Relaxed crystal structures

Pb2MoO5 (C2/m), relaxed in PBE:
{"group": "C2/m", "cell": {"a": 14.4, "b": 5.943, "c": 7.519, "beta": 112.03}, "sites": [["Pb", "4i", 0.011, 0, 0.2494], ["Pb", "4i", 0.3654, 0, 0.8962], ["Mo", "4i", 0.3271, 0, 0.3448], ["O", "4g", 0, 0.2477, 0], ["O", "4i", 0.1964, 0, 0.2976], ["O", "4i", 0.3984, 0, 0.599], ["O", "8j", 0.1444, 0.261, 0.7666]]}

Pb2WO5 (C2/m), relaxed in PBE:
{"group": "C2/m", "cell": {"a": 14.422, "b": 5.963, "c": 7.546, "beta": 111.76}, "sites": [["Pb", "4i", 0.0097, 0, 0.2478], ["Pb", "4i", 0.3663, 0, 0.8962], ["W", "4i", 0.3274, 0, 0.3452], ["O", "4g", 0, 0.2477, 0], ["O", "4i", 0.1962, 0, 0.299], ["O", "4i", 0.3992, 0, 0.5993], ["O", "8j", 0.1441, 0.26, 0.7671]]}

PbWO4 (I41/a), relaxed in PBE:
{"group": "I4_1/a", "origin": 2, "cell": {"a": 5.539, "c": 12.268}, "sites": [["W", "4a", 0, 0.25, 0.125], ["Pb", "4b", 0, 0.25, 0.625], ["O", "16f", 0.2332, 0.1124, 0.0439]]}

PbAl2O4 (Ama2), relaxed in PBE:
{"group": "Ama2", "cell": {"a": 8.588, "b": 9.325, "c": 5.168}, "sites": [["Pb", "4b", 0.25, 0.9674, 0], ["Al", "8c", 0.0544, 0.3283, 0.9673], ["O", "4a", 0, 0, 0.3571], ["O", "4b", 0.25, 0.3134, 0.8531], ["O", "8c", 0.9463, 0.1914, 0.8087]]}

PbHfO3 (R3c), relaxed in PBE:
{"group": "R3c", "cell": {"a": 5.881, "c": 14.593}, "sites": [["Pb", "6a", 0, 0, 0], ["Hf", "6a", 0, 0, 0.2283], ["O", "18b", 0.4658, 0.0128, 0.9652]]}

PbAl2O4 (Amm2), relaxed in PBE:
{"group": "Amm2", "cell": {"a": 8.037, "b": 8.929, "c": 5.446}, "sites": [["Pb", "2a", 0, 0, 0], ["Pb", "2b", 0.5, 0, 0.0114], ["Al", "8f", 0.2129, 0.1757, 0.5039], ["O", "4c", 0.2376, 0, 0.6531], ["O", "4d", 0, 0.2096, 0.4527], ["O", "8f", 0.2969, 0.1824, 0.2002]]}

PbAl2O4 (Amm2), relaxed in PBE:
{"group": "Amm2", "cell": {"a": 8.004, "b": 9.423, "c": 5.264}, "sites": [["Pb", "2a", 0, 0, 0], ["Pb", "2b", 0.5, 0, 0.0967], ["Al", "8f", 0.2198, 0.1663, 0.5884], ["O", "4c", 0.2856, 0, 0.7218], ["O", "4d", 0, 0.1574, 0.6371], ["O", "8f", 0.2845, 0.185, 0.2703]]}

PbAl2O4 (Cm), relaxed in PBE:
{"group": "Cm", "cell": {"a": 5.338, "b": 9.319, "c": 7.973, "beta": 89.72}, "sites": [["Pb", "2a", 0.89, 0, 0.962], ["Pb", "2a", -0.0078, 0, 0.4666], ["Al", "4b", 0.4774, 0.1672, 0.7539], ["Al", "4b", 0.4867, 0.1662, 0.1961], ["O", "2a", 0.6148, 0, 0.6909], ["O", "4b", 0.1633, 0.1845, 0.6889], ["O", "2a", 0.3649, 0, 0.2683], ["O", "4b", 0.8047, 0.1847, 0.2603], ["O", "4b", 0.5235, 0.1594, -0.0254]]}

PbHfO3 (R-3), relaxed in PBE:
{"group": "R-3", "cell": {"a": 5.547, "c": 21.505}, "sites": [["Pb", "6c", 0, 0, 0.1037], ["Hf", "6c", 0, 0, 0.3336], ["O", "18f", 0.3612, 0.0005, 0.0521]]}

PbSiO3 (P212121), relaxed in PBE:
{"group": "P2_12_12_1", "cell": {"a": 4.807, "b": 5.608, "c": 12.359}, "sites": [["Pb", "4a", 0.1835, 0.8067, 0.35], ["Si", "4a", 0.7793, 0.3099, 0.4279], ["O", "4a", 0.9472, 0.2312, 0.5399], ["O", "4a", 0.8112, 0.5916, 0.4019], ["O", "4a", 0.8684, 0.1379, 0.3266]]}

PbSiO3 (P21/c), relaxed in PBE:
{"group": "P2_1/n", "cell": {"a": 5.716, "b": 4.808, "c": 12.371, "beta": 93.58}, "sites": [["Pb", "4e", 0.1918, 0.1874, 0.1047], ["Si", "4e", 0.692, 0.7812, 0.1759], ["O", "4e", 0.7584, 0.9506, 0.2909], ["O", "4e", 0.4174, 0.807, 0.1371], ["O", "4e", 0.8704, 0.8751, 0.084]]}

PbSiO3 (Pna21), relaxed in PBE:
{"group": "Pna2_1", "cell": {"a": 4.958, "b": 12.258, "c": 5.544}, "sites": [["Pb", "4a", 0.1687, 0.1057, 0.8067], ["Si", "4a", 0.7887, 0.1777, 0.3051], ["O", "4a", 0.9815, 0.2831, 0.2229], ["O", "4a", 0.7978, 0.1547, 0.5919], ["O", "4a", 0.8769, 0.0722, 0.1415]]}

Pb3(AsO4)2 (R-3m), relaxed in PBE:
{"group": "R-3m", "cell": {"a": 5.746, "c": 20.668}, "sites": [["Pb", "3a", 0, 0, 0], ["Pb", "6c", 0, 0, 0.2084], ["As", "6c", 0, 0, 0.404], ["O", "6c", 0, 0, 0.3216], ["O", "18h", 0.837, 0.163, 0.4316]]}
